Relaxed surfaces of PbCd7Sn16Mg8P32 (P-4)

Miller indices refer to the conventional cell with roughly a = 11.8 Å, c = 11.4 Å. A slab's termination, or an adsorbate's site, needn't be the most stable one. Unless it was free, the lattice is the bulk crystal's, which may come from another functional.

A (121) slab (21 Cd, 24 Mg, 96 P, 3 Pb and 48 Sn atoms), relaxed in r2SCAN with the first 64 atoms held:
192
Lattice="16.5797 0 0 -0.5008 20.4017 0 0 0 27.812" pbc="T T F"
P 9.979 9.242 12.043
P 1.442 19.43 12.047
Sn 1.757 6.67 12.096
Sn 5.862 6.667 12.148
Mg 10.052 6.692 12.136
Cd 14.183 6.676 12.087
P 1.679 9.199 12.134
P 5.867 9.201 12.1
P 14.109 9.27 12.114
Mg 1.545 16.898 12.072
Cd 5.66 16.885 12.102
Sn 9.794 16.881 12.085
Sn 13.916 16.943 12.08
P 9.725 19.404 12.071
P 5.557 19.47 12.072
P 13.901 19.458 12.095
P 11.872 16.027 13.249
Mg 3.887 3.249 13.301
Cd 8.046 3.266 13.304
Sn 12.193 3.26 13.299
Sn 16.329 3.261 13.301
P 3.799 5.799 13.295
P 12.096 5.785 13.328
P 16.295 5.788 13.297
P 7.949 5.854 13.316
Sn 3.695 13.45 13.294
Sn 7.807 13.476 13.311
Mg 11.895 13.474 13.281
Pb 16.079 13.461 13.301
P 3.564 15.977 13.335
P 7.768 15.994 13.307
P 15.999 16.283 13.306
Sn 9.698 20.24 14.443
P 1.801 2.422 14.516
P 5.948 2.385 14.54
P 10.157 2.364 14.504
P 14.261 2.404 14.474
Sn 1.68 9.995 14.532
Mg 5.792 10.047 14.51
Sn 14.05 10.003 14.536
Cd 9.934 10.051 14.508
P 5.752 12.599 14.464
P 9.85 12.637 14.521
Cd 1.379 20.233 14.505
Sn 5.512 20.256 14.46
Mg 13.822 20.255 14.518
P 1.796 12.496 14.628
P 13.792 12.496 14.646
P 7.608 19.301 15.455
Cd 3.769 6.626 15.717
Sn 7.913 6.632 15.723
Sn 12.042 6.611 15.706
Mg 16.195 6.624 15.707
P 12.019 9.125 15.73
P 3.731 9.185 15.741
P 7.84 9.159 15.747
P 16.154 9.179 15.681
Sn 3.519 16.827 15.717
Mg 7.664 16.781 15.713
Cd 11.802 16.822 15.713
Sn 15.939 16.869 15.745
P 3.503 19.356 15.71
P 11.728 19.41 15.713
P 15.868 19.382 15.769
Sn 14.23 0.051 6.904
Sn 5.732 10.225 6.986
P 2.662 12.642 7.323
P 13.166 12.781 7.266
P 5.159 2.497 7.356
P 11.146 2.477 7.365
P 3.047 2.571 7.394
P 11.039 12.772 7.363
P 13.274 2.453 7.466
P 4.778 12.631 7.477
Mg 2.121 0.245 7.738
Cd 6.101 0.146 7.804
Mg 10.156 10.459 7.79
Cd 14.13 10.452 7.81
Sn 10.385 0.141 8.032
Sn 12.235 6.522 8.132
Sn 16.273 6.528 8.129
Pb 8.073 6.674 8.054
Sn 1.859 10.325 8.05
Sn 3.765 16.693 8.062
Sn 7.751 16.685 8.131
P 11.943 19.27 8.342
P 3.909 9.038 8.357
P 16.266 9.217 8.414
P 7.892 9.482 8.44
P 7.747 19.39 8.396
P 15.908 19.765 8.4
P 3.539 19.27 8.538
P 12.1 9.095 8.557
Mg 3.787 6.63 8.897
Mg 11.815 16.864 8.872
Cd -0.37 17.265 8.907
P 14.262 5.948 9.628
Sn 13.972 13.5 9.608
Sn 1.723 13.584 9.646
P 5.745 16.141 9.643
Cd 2.024 3.3 9.713
Sn 5.971 3.278 9.686
Sn 10.221 3.407 9.703
Mg 14.235 3.424 9.692
P 1.64 5.846 9.739
P 6 5.831 9.744
P 10.176 5.932 9.696
Cd 10.061 13.464 9.704
Mg 5.713 13.623 9.727
P 9.701 16.019 9.743
P 1.732 16.088 9.658
P 14.042 16.056 9.695
P 16.149 12.616 10.66
P 8.115 2.437 10.771
Mg 7.642 20.266 10.841
Cd 11.841 20.299 10.811
P 12.227 2.489 10.942
P 16.376 2.47 10.853
Cd 3.797 10.049 10.85
Mg 16.195 10.012 10.873
Sn 7.898 10.114 10.881
Sn 12.058 10.059 10.887
P 3.687 12.648 10.942
P 7.843 12.642 10.869
Sn 3.503 20.257 10.864
Sn 15.957 20.354 10.868
P 4.038 2.381 11.023
P 12.106 12.589 11.021
Mg 10.048 3.221 16.828
P 9.981 5.763 16.839
P 1.435 15.955 16.799
Sn 5.936 3.104 16.905
Cd 14.184 3.224 16.91
Sn 1.744 3.275 16.881
P 14.098 5.786 16.869
Mg 1.444 13.424 16.942
Cd 5.612 13.481 16.889
Sn 9.761 13.481 16.897
P 5.566 16.053 16.94
P 1.677 5.802 17.017
Sn 14.015 13.307 17.002
P 9.718 16.006 17.024
P 14.119 15.873 17.231
P 6.12 5.639 17.261
P 7.998 2.278 18.036
P 16.324 2.263 18.034
P 7.745 12.437 17.984
P 3.825 2.294 18.052
P 12.061 2.438 18.138
P 16.017 12.459 18.136
P 3.534 12.623 18.139
P 11.84 12.556 18.105
Pb 7.376 20.034 18.104
Sn 11.592 20.293 18.119
Sn 7.705 9.845 18.229
Cd 16.057 9.859 18.2
Sn 3.522 10.057 18.175
Mg 3.215 20.049 18.227
Mg 11.497 9.953 18.289
Sn 15.813 20.073 18.254
P 13.76 9.066 18.828
Cd 1.187 17.057 19.149
P 7.12 5.685 19.246
Cd 9.701 6.861 19.184
P 15.124 15.992 19.199
Sn 13.847 6.619 19.262
Sn 5.349 16.915 19.335
Sn 1.489 6.756 19.448
P 9.559 19.46 19.443
P 1.547 9.271 19.519
P 5.567 9.567 19.517
Sn 9.492 16.9 19.462
P 5.328 19.422 19.527
P 13.621 19.854 19.519
P 1.173 19.514 19.644
P 9.572 9.308 19.717
Cd 3.803 4.055 19.773
Cd 11.856 14.344 19.804
Mg 16.059 3.802 19.884
Mg 7.4 13.928 19.852
Mg 5.19 7.143 19.99
Mg 13.234 17.443 19.985
Sn 10.959 3.655 20.07
Sn 2.486 13.858 20.11
Sn 7.842 3.39 20.371
Sn 15.914 13.739 20.35
P 11.787 5.901 20.576
P 3.263 16.14 20.575
P 15.901 6.084 20.665
P 7.375 16.192 20.696
P 3.242 5.983 21.076
P 11.295 16.295 21.088

A (121) slab (21 Cd, 24 Mg, 96 P, 3 Pb and 48 Sn atoms), relaxed in r2SCAN with the first 64 atoms held:
192
Lattice="16.5797 0 0 -0.5008 20.4017 0 0 0 27.812" pbc="T T F"
P 9.979 9.242 12.043
P 1.442 19.43 12.047
Sn 1.757 6.67 12.096
Sn 5.862 6.667 12.148
Mg 10.052 6.692 12.136
Cd 14.183 6.676 12.087
P 1.679 9.199 12.134
P 5.867 9.201 12.1
P 14.109 9.27 12.114
Mg 1.545 16.898 12.072
Cd 5.66 16.885 12.102
Sn 9.794 16.881 12.085
Sn 13.916 16.943 12.08
P 9.725 19.404 12.071
P 5.557 19.47 12.072
P 13.901 19.458 12.095
P 11.872 16.027 13.249
Mg 3.887 3.249 13.301
Cd 8.046 3.266 13.304
Sn 12.193 3.26 13.299
Sn 16.329 3.261 13.301
P 3.799 5.799 13.295
P 12.096 5.785 13.328
P 16.295 5.788 13.297
P 7.949 5.854 13.316
Sn 3.695 13.45 13.294
Sn 7.807 13.476 13.311
Mg 11.895 13.474 13.281
Pb 16.079 13.461 13.301
P 3.564 15.977 13.335
P 7.768 15.994 13.307
P 15.999 16.283 13.306
Sn 9.698 20.24 14.443
P 1.801 2.422 14.516
P 5.948 2.385 14.54
P 10.157 2.364 14.504
P 14.261 2.404 14.474
Sn 1.68 9.995 14.532
Mg 5.792 10.047 14.51
Sn 14.05 10.003 14.536
Cd 9.934 10.051 14.508
P 5.752 12.599 14.464
P 9.85 12.637 14.521
Cd 1.379 20.233 14.505
Sn 5.512 20.256 14.46
Mg 13.822 20.255 14.518
P 1.796 12.496 14.628
P 13.792 12.496 14.646
P 7.608 19.301 15.455
Cd 3.769 6.626 15.717
Sn 7.913 6.632 15.723
Sn 12.042 6.611 15.706
Mg 16.195 6.624 15.707
P 12.019 9.125 15.73
P 3.731 9.185 15.741
P 7.84 9.159 15.747
P 16.154 9.179 15.681
Sn 3.519 16.827 15.717
Mg 7.664 16.781 15.713
Cd 11.802 16.822 15.713
Sn 15.939 16.869 15.745
P 3.503 19.356 15.71
P 11.728 19.41 15.713
P 15.868 19.382 15.769
Sn 14.225 0.096 6.966
Sn 5.73 10.221 6.985
P 5.169 2.526 7.336
P 2.666 12.644 7.317
P 13.167 12.774 7.266
P 11.12 2.483 7.371
P 13.256 2.498 7.437
P 3.045 2.588 7.368
P 11.043 12.776 7.362
P 4.782 12.629 7.475
Mg 2.127 0.272 7.742
Cd 6.093 0.174 7.799
Cd 14.125 10.44 7.803
Mg 10.154 10.462 7.787
Sn 10.377 0.144 8.038
Sn 1.862 10.327 8.049
Sn 12.235 6.516 8.131
Sn 16.274 6.531 8.134
Pb 8.072 6.674 8.053
Sn 3.767 16.707 8.08
Sn 7.754 16.696 8.127
P 11.937 19.273 8.344
P 3.908 9.035 8.359
P 16.268 9.222 8.411
P 7.89 9.486 8.436
P 7.736 19.396 8.405
P 15.916 19.771 8.406
P 3.535 19.28 8.539
P 12.094 9.093 8.554
Mg 3.787 6.624 8.892
Mg 11.819 16.864 8.874
Cd -0.374 17.268 8.91
P 14.263 5.946 9.629
Sn 13.974 13.495 9.609
Sn 1.726 13.582 9.643
P 5.751 16.141 9.643
Cd 2.027 3.292 9.691
Sn 5.966 3.274 9.678
Sn 10.214 3.407 9.712
Mg 14.233 3.421 9.691
P 1.64 5.843 9.74
P 6 5.829 9.744
P 10.176 5.93 9.696
Cd 10.062 13.467 9.706
Mg 5.716 13.621 9.725
P 9.702 16.025 9.74
P 1.729 16.089 9.656
P 14.044 16.054 9.696
P 16.155 12.613 10.658
P 8.109 2.437 10.776
Mg 7.641 20.269 10.845
Cd 11.838 20.303 10.818
P 12.225 2.489 10.941
P 16.378 2.473 10.852
Cd 3.797 10.048 10.852
Mg 16.194 10.009 10.873
Sn 7.901 10.111 10.88
Sn 12.058 10.056 10.886
P 3.689 12.649 10.941
P 7.844 12.641 10.869
Sn 3.503 20.263 10.866
Sn 15.957 20.36 10.876
P 4.034 2.384 11.022
P 12.107 12.587 11.02
Mg 10.051 3.218 16.829
P 9.981 5.758 16.836
P 1.437 15.951 16.796
Sn 5.938 3.104 16.906
Cd 14.185 3.246 16.906
Sn 1.746 3.278 16.881
P 14.099 5.804 16.889
Mg 1.447 13.418 16.941
Cd 5.623 13.476 16.89
Sn 9.77 13.473 16.898
P 5.567 16.049 16.937
P 1.681 5.803 17.022
Sn 14.015 13.3 17.005
P 9.72 16.001 17.021
P 14.124 15.869 17.234
P 6.123 5.638 17.265
P 8 2.277 18.036
P 16.322 2.263 18.024
P 7.754 12.434 17.987
P 3.825 2.295 18.052
P 12.068 2.439 18.139
P 16.023 12.449 18.131
P 11.845 12.54 18.106
P 3.541 12.616 18.135
Pb 7.381 20.034 18.102
Sn 11.594 20.295 18.119
Sn 7.729 9.839 18.23
Cd 16.067 9.84 18.212
Sn 3.536 10.046 18.179
Mg 3.219 20.054 18.225
Mg 11.559 9.914 18.272
Sn 15.81 20.079 18.251
P 13.806 9.091 18.984
Cd 1.197 17.061 19.141
P 7.135 5.688 19.243
Cd 9.726 6.861 19.181
P 15.135 15.997 19.198
Sn 13.877 6.633 19.293
Sn 5.356 16.913 19.331
P 9.562 19.458 19.444
Sn 1.502 6.75 19.461
P 1.566 9.267 19.527
P 5.588 9.566 19.514
Sn 9.497 16.897 19.458
P 5.33 19.419 19.52
P 13.621 19.846 19.517
P 1.173 19.516 19.639
P 9.609 9.309 19.703
Cd 3.81 4.049 19.78
Cd 11.845 14.328 19.804
Mg 16.067 3.782 19.892
Mg 7.412 13.924 19.857
Mg 5.206 7.144 19.992
Mg 13.235 17.434 19.983
Sn 10.959 3.665 20.063
Sn 2.499 13.861 20.096
Sn 15.935 13.741 20.334
Sn 7.847 3.392 20.371
P 11.803 5.897 20.586
P 3.27 16.143 20.573
P 15.928 6.056 20.687
P 7.381 16.192 20.694
P 3.265 5.982 21.081
P 11.298 16.285 21.085

A (113) slab (21 Cd, 24 Mg, 96 P, 3 Pb and 48 Sn atoms), relaxed in r2SCAN with the first 64 atoms held:
192
Lattice="16.8283 0 0 8.4141 27.7573 0 0 0 23.6643" pbc="T T F"
Mg 2.106 1.644 10.716
Sn 14.691 1.649 10.716
Sn 6.315 1.692 10.719
Mg 10.514 1.678 10.719
Cd 4.207 8.632 10.735
Cd 12.621 8.624 10.719
Sn 16.825 8.696 10.71
Sn 6.279 15.608 10.736
Sn 14.731 15.566 10.733
Mg 18.938 15.568 10.739
Sn 8.414 22.507 10.727
Cd 12.627 22.512 10.737
Sn 16.828 22.507 10.727
Cd 21.03 22.51 10.738
Sn 8.417 8.57 10.767
Mg 10.554 15.582 10.751
P 2.332 4.149 11.025
P 14.497 4.13 11.033
P 6.323 4.181 11.139
P 10.506 4.196 11.132
P 10.555 18.086 11.138
P 21.036 25.067 11.133
P 4.18 11.187 11.157
P 12.615 11.177 11.153
P 16.837 11.165 11.188
P 6.254 18.085 11.172
P 14.688 18.057 11.151
P 18.988 18.084 11.173
P 8.431 24.993 11.182
P 16.858 24.992 11.197
P 12.605 25.063 11.169
P 8.425 10.996 11.394
Mg 14.722 25.641 12.436
Sn 18.965 25.638 12.44
Sn 4.276 4.799 12.464
Cd 8.414 4.802 12.477
Sn 12.552 4.794 12.466
Pb 16.828 4.802 12.477
Sn 10.549 11.722 12.514
Mg 14.719 11.75 12.486
Sn 18.926 11.747 12.48
Mg 6.274 11.75 12.503
Cd 8.415 18.671 12.469
Sn 12.621 18.67 12.454
Cd 16.827 18.681 12.464
Sn 21.035 18.691 12.5
Sn 10.513 25.612 12.474
Mg 23.143 25.621 12.464
P 2.058 0.346 12.914
P 6.356 0.395 12.891
P 10.481 0.369 12.912
P 14.762 0.379 12.907
P 4.234 7.279 12.944
P 8.406 7.317 12.948
P 12.627 7.283 12.934
P 10.479 14.22 12.91
P 18.9 14.237 12.916
P 6.349 14.274 12.886
P 14.757 14.268 12.903
P 12.621 21.139 12.929
P 8.397 21.225 12.905
P 16.799 21.237 12.914
P 21.051 21.169 12.949
P 16.818 7.584 12.955
P 4.143 5.199 7.349
P 19.007 25.963 7.343
P 12.514 5.202 7.363
P 19.022 12.128 7.359
Sn 7.521 16.503 7.392
P 12.537 19.119 7.399
P 20.95 19.13 7.407
P 10.605 25.985 7.371
Sn 7.517 2.645 7.502
Sn 15.925 2.702 7.529
P 14.598 11.984 7.451
P 10.511 12.103 7.488
Sn 15.951 16.606 7.542
P 14.646 25.861 7.521
P 23.067 25.865 7.51
P 8.415 4.927 7.551
P 16.835 4.976 7.577
Sn 5.355 9.408 7.587
Sn 15.641 9.763 7.569
P 6.225 11.812 7.596
P 16.856 18.873 7.619
Sn 7.194 23.628 7.601
Sn 15.599 23.622 7.588
Mg 18.685 9.722 7.659
P 8.412 18.757 7.687
Mg 10.14 23.62 7.71
Mg 18.545 23.602 7.693
Cd 4.453 2.819 7.828
Cd 12.886 2.831 7.839
Cd 12.945 16.75 7.803
Cd 21.227 16.767 7.847
Mg 10.57 9.712 7.911
Sn 10.525 5.351 8.843
Sn 2.146 5.466 8.802
Mg 14.611 5.648 8.773
Cd 16.906 12.524 8.844
Sn 20.953 26.205 8.825
Cd 8.513 26.407 8.83
Cd 16.932 26.375 8.838
Mg 6.207 5.512 8.854
Sn 4.09 12.402 8.914
Sn 12.609 12.404 8.933
Sn 10.563 19.323 8.89
Sn 18.965 19.332 8.915
Mg 6.206 19.501 8.869
Mg 14.632 19.51 8.858
Sn 12.55 26.215 8.86
Pb 8.358 12.407 9.033
P 8.404 1.154 9.396
P 16.804 1.191 9.413
P 6.396 8.013 9.383
P 18.899 7.966 9.431
P 14.754 8.16 9.352
P 8.409 15.077 9.416
P 16.823 15.065 9.4
P 10.495 21.833 9.437
P 18.912 21.841 9.444
P 14.748 22.018 9.391
P 23.16 22.013 9.39
P 4.214 0.965 9.487
P 12.602 0.952 9.468
P 10.471 7.871 9.465
P 12.623 14.898 9.469
P 21.044 14.896 9.469
Cd 12.638 1.018 14.239
Cd 4.25 1.129 14.214
Sn 8.368 0.78 14.265
Sn 16.764 0.894 14.266
Sn 6.366 7.835 14.272
Sn 14.722 7.765 14.349
Mg 10.47 8.027 14.275
Sn 8.372 14.664 14.289
Sn 16.792 14.676 14.282
Cd 21.048 14.826 14.267
Cd 12.632 14.856 14.251
Sn 14.757 21.649 14.251
Sn 23.198 21.627 14.264
Mg 10.457 21.821 14.276
Mg 18.875 21.872 14.264
Mg 18.947 8.003 14.358
P 6.192 10.299 14.616
P 14.577 10.263 14.591
P 23.261 24.136 14.602
P 14.864 24.168 14.593
P 8.309 3.27 14.674
P 4.065 3.672 14.737
P 19.174 10.576 14.721
P 8.265 17.164 14.663
P 16.675 17.175 14.68
P 19.041 24.463 14.742
P 16.823 3.376 14.757
P 12.531 3.622 14.775
P 10.739 10.558 14.757
P 12.485 17.481 14.764
P 20.893 17.479 14.786
P 10.64 24.408 14.773
Sn 10.249 4.573 15.422
Cd 16.824 11.035 15.413
Sn 10.22 18.43 15.427
Sn 18.631 18.451 15.431
Sn 12.888 25.407 15.431
Cd 8.405 11.139 15.462
Sn 21.306 25.339 15.474
Mg 6.305 4.443 15.599
Cd 8.429 25.382 15.613
Mg 14.771 4.578 15.66
Mg 6.304 18.345 15.67
Mg 14.715 18.377 15.654
P 13.78 13.35 16.074
Sn 1.914 4.221 16.231
P 5.337 13.413 16.155
P 17.895 6.688 16.318
P 15.878 13.336 16.312
P 7.224 6.644 16.416
P 9.403 6.712 16.364
Sn 4.412 10.909 16.415
Sn 12.848 10.867 16.426
P 7.453 13.405 16.352
P 9.414 20.576 16.39
P 17.821 20.608 16.377
P 15.9 27.438 16.448
P 13.716 27.52 16.41
P 22.097 27.501 16.412
P 15.743 6.737 16.522
P 7.228 20.546 16.457
P 15.634 20.58 16.452
Pb 16.768 24.785 16.477
P 24.294 27.552 16.48

A (113) slab (21 Cd, 24 Mg, 96 P, 3 Pb and 48 Sn atoms), relaxed in r2SCAN with the first 64 atoms held:
192
Lattice="16.8283 0 0 8.4141 27.7573 0 0 0 23.6643" pbc="T T F"
Mg 2.106 1.644 10.716
Sn 14.691 1.649 10.716
Sn 6.315 1.692 10.719
Mg 10.514 1.678 10.719
Cd 4.207 8.632 10.735
Cd 12.621 8.624 10.719
Sn 16.825 8.696 10.71
Sn 6.279 15.608 10.736
Sn 14.731 15.566 10.733
Mg 18.938 15.568 10.739
Sn 8.414 22.507 10.727
Cd 12.627 22.512 10.737
Sn 16.828 22.507 10.727
Cd 21.03 22.51 10.738
Sn 8.417 8.57 10.767
Mg 10.554 15.582 10.751
P 2.332 4.149 11.025
P 14.497 4.13 11.033
P 6.323 4.181 11.139
P 10.506 4.196 11.132
P 10.555 18.086 11.138
P 21.036 25.067 11.133
P 4.18 11.187 11.157
P 12.615 11.177 11.153
P 16.837 11.165 11.188
P 6.254 18.085 11.172
P 14.688 18.057 11.151
P 18.988 18.084 11.173
P 8.431 24.993 11.182
P 16.858 24.992 11.197
P 12.605 25.063 11.169
P 8.425 10.996 11.394
Mg 14.722 25.641 12.436
Sn 18.965 25.638 12.44
Sn 4.276 4.799 12.464
Cd 8.414 4.802 12.477
Sn 12.552 4.794 12.466
Pb 16.828 4.802 12.477
Sn 10.549 11.722 12.514
Mg 14.719 11.75 12.486
Sn 18.926 11.747 12.48
Mg 6.274 11.75 12.503
Cd 8.415 18.671 12.469
Sn 12.621 18.67 12.454
Cd 16.827 18.681 12.464
Sn 21.035 18.691 12.5
Sn 10.513 25.612 12.474
Mg 23.143 25.621 12.464
P 2.058 0.346 12.914
P 6.356 0.395 12.891
P 10.481 0.369 12.912
P 14.762 0.379 12.907
P 4.234 7.279 12.944
P 8.406 7.317 12.948
P 12.627 7.283 12.934
P 10.479 14.22 12.91
P 18.9 14.237 12.916
P 6.349 14.274 12.886
P 14.757 14.268 12.903
P 12.621 21.139 12.929
P 8.397 21.225 12.905
P 16.799 21.237 12.914
P 21.051 21.169 12.949
P 16.818 7.584 12.955
P 19.007 25.965 7.344
P 4.141 5.197 7.352
P 12.515 5.198 7.365
P 14.599 11.987 7.449
P 19.022 12.127 7.359
Sn 7.521 16.504 7.392
P 12.538 19.12 7.399
P 20.95 19.133 7.406
P 10.604 25.986 7.372
Sn 7.517 2.645 7.501
Sn 15.925 2.7 7.527
P 10.511 12.102 7.488
Sn 15.951 16.607 7.542
P 14.648 25.862 7.521
P 23.068 25.865 7.511
P 8.414 4.928 7.55
P 16.834 4.974 7.575
Sn 5.352 9.413 7.59
Sn 15.637 9.764 7.566
P 6.225 11.814 7.595
P 16.856 18.874 7.619
Sn 7.195 23.627 7.601
Sn 15.597 23.622 7.588
Mg 18.681 9.722 7.66
P 8.412 18.759 7.686
Mg 10.141 23.62 7.71
Mg 18.544 23.602 7.693
Cd 4.45 2.817 7.83
Cd 12.887 2.827 7.836
Cd 12.946 16.749 7.8
Cd 21.226 16.771 7.849
Mg 10.575 9.713 7.916
Sn 10.523 5.35 8.842
Sn 2.142 5.467 8.802
Mg 14.614 5.652 8.768
Cd 16.906 12.525 8.843
Sn 20.954 26.204 8.826
Cd 8.514 26.405 8.832
Cd 16.932 26.375 8.84
Mg 6.206 5.513 8.853
Sn 4.089 12.404 8.915
Sn 12.61 12.404 8.933
Sn 10.564 19.321 8.89
Sn 18.965 19.332 8.916
Mg 6.206 19.499 8.869
Mg 14.632 19.509 8.859
Sn 12.551 26.212 8.86
Pb 8.358 12.408 9.034
P 8.404 1.155 9.396
P 16.804 1.191 9.414
P 6.397 8.014 9.382
P 18.898 7.965 9.432
P 14.753 8.159 9.352
P 8.409 15.078 9.415
P 16.824 15.065 9.399
P 10.495 21.833 9.437
P 18.912 21.842 9.443
P 14.747 22.017 9.391
P 23.16 22.013 9.39
P 4.215 0.964 9.488
P 12.602 0.953 9.469
P 10.472 7.869 9.468
P 12.622 14.898 9.468
P 21.044 14.897 9.468
Cd 12.636 1.002 14.24
Cd 4.251 1.135 14.217
Sn 8.368 0.779 14.266
Sn 16.765 0.88 14.262
Sn 6.366 7.842 14.272
Sn 14.72 7.816 14.332
Mg 10.464 8.034 14.28
Mg 18.96 8.049 14.327
Sn 8.373 14.66 14.29
Sn 16.79 14.672 14.285
Cd 12.634 14.84 14.262
Cd 21.048 14.816 14.275
Sn 14.757 21.644 14.253
Sn 23.198 21.623 14.265
Mg 10.457 21.818 14.277
Mg 18.874 21.868 14.266
P 6.192 10.304 14.618
P 14.58 10.297 14.603
P 23.259 24.134 14.6
P 14.863 24.165 14.592
P 8.298 3.27 14.673
P 16.811 3.355 14.747
P 4.052 3.68 14.74
P 19.165 10.592 14.728
P 8.266 17.162 14.661
P 16.677 17.175 14.675
P 19.039 24.463 14.741
P 12.505 3.607 14.764
P 10.733 10.561 14.758
P 12.485 17.477 14.76
P 20.893 17.477 14.784
P 10.64 24.407 14.772
Sn 10.234 4.577 15.422
Cd 16.822 11.101 15.432
Sn 10.222 18.426 15.426
Sn 18.63 18.45 15.428
Sn 12.889 25.406 15.429
Cd 8.401 11.156 15.469
Sn 21.304 25.331 15.479
Mg 6.294 4.443 15.597
Mg 14.745 4.512 15.639
Cd 8.428 25.375 15.613
Mg 6.305 18.34 15.668
Mg 14.715 18.373 15.653
P 13.769 13.372 16.11
P 17.848 6.606 16.154
P 5.335 13.424 16.174
Sn 1.903 4.141 16.282
P 15.88 13.379 16.341
P 7.217 6.644 16.414
P 9.395 6.715 16.369
P 15.713 6.684 16.449
Sn 4.414 10.917 16.416
Sn 12.838 10.889 16.43
P 7.455 13.418 16.364
P 9.414 20.574 16.388
P 17.823 20.606 16.38
P 15.899 27.437 16.448
P 13.716 27.521 16.408
P 22.096 27.496 16.414
P 7.229 20.542 16.456
P 15.636 20.578 16.453
Pb 16.766 24.782 16.477
P 24.293 27.547 16.479
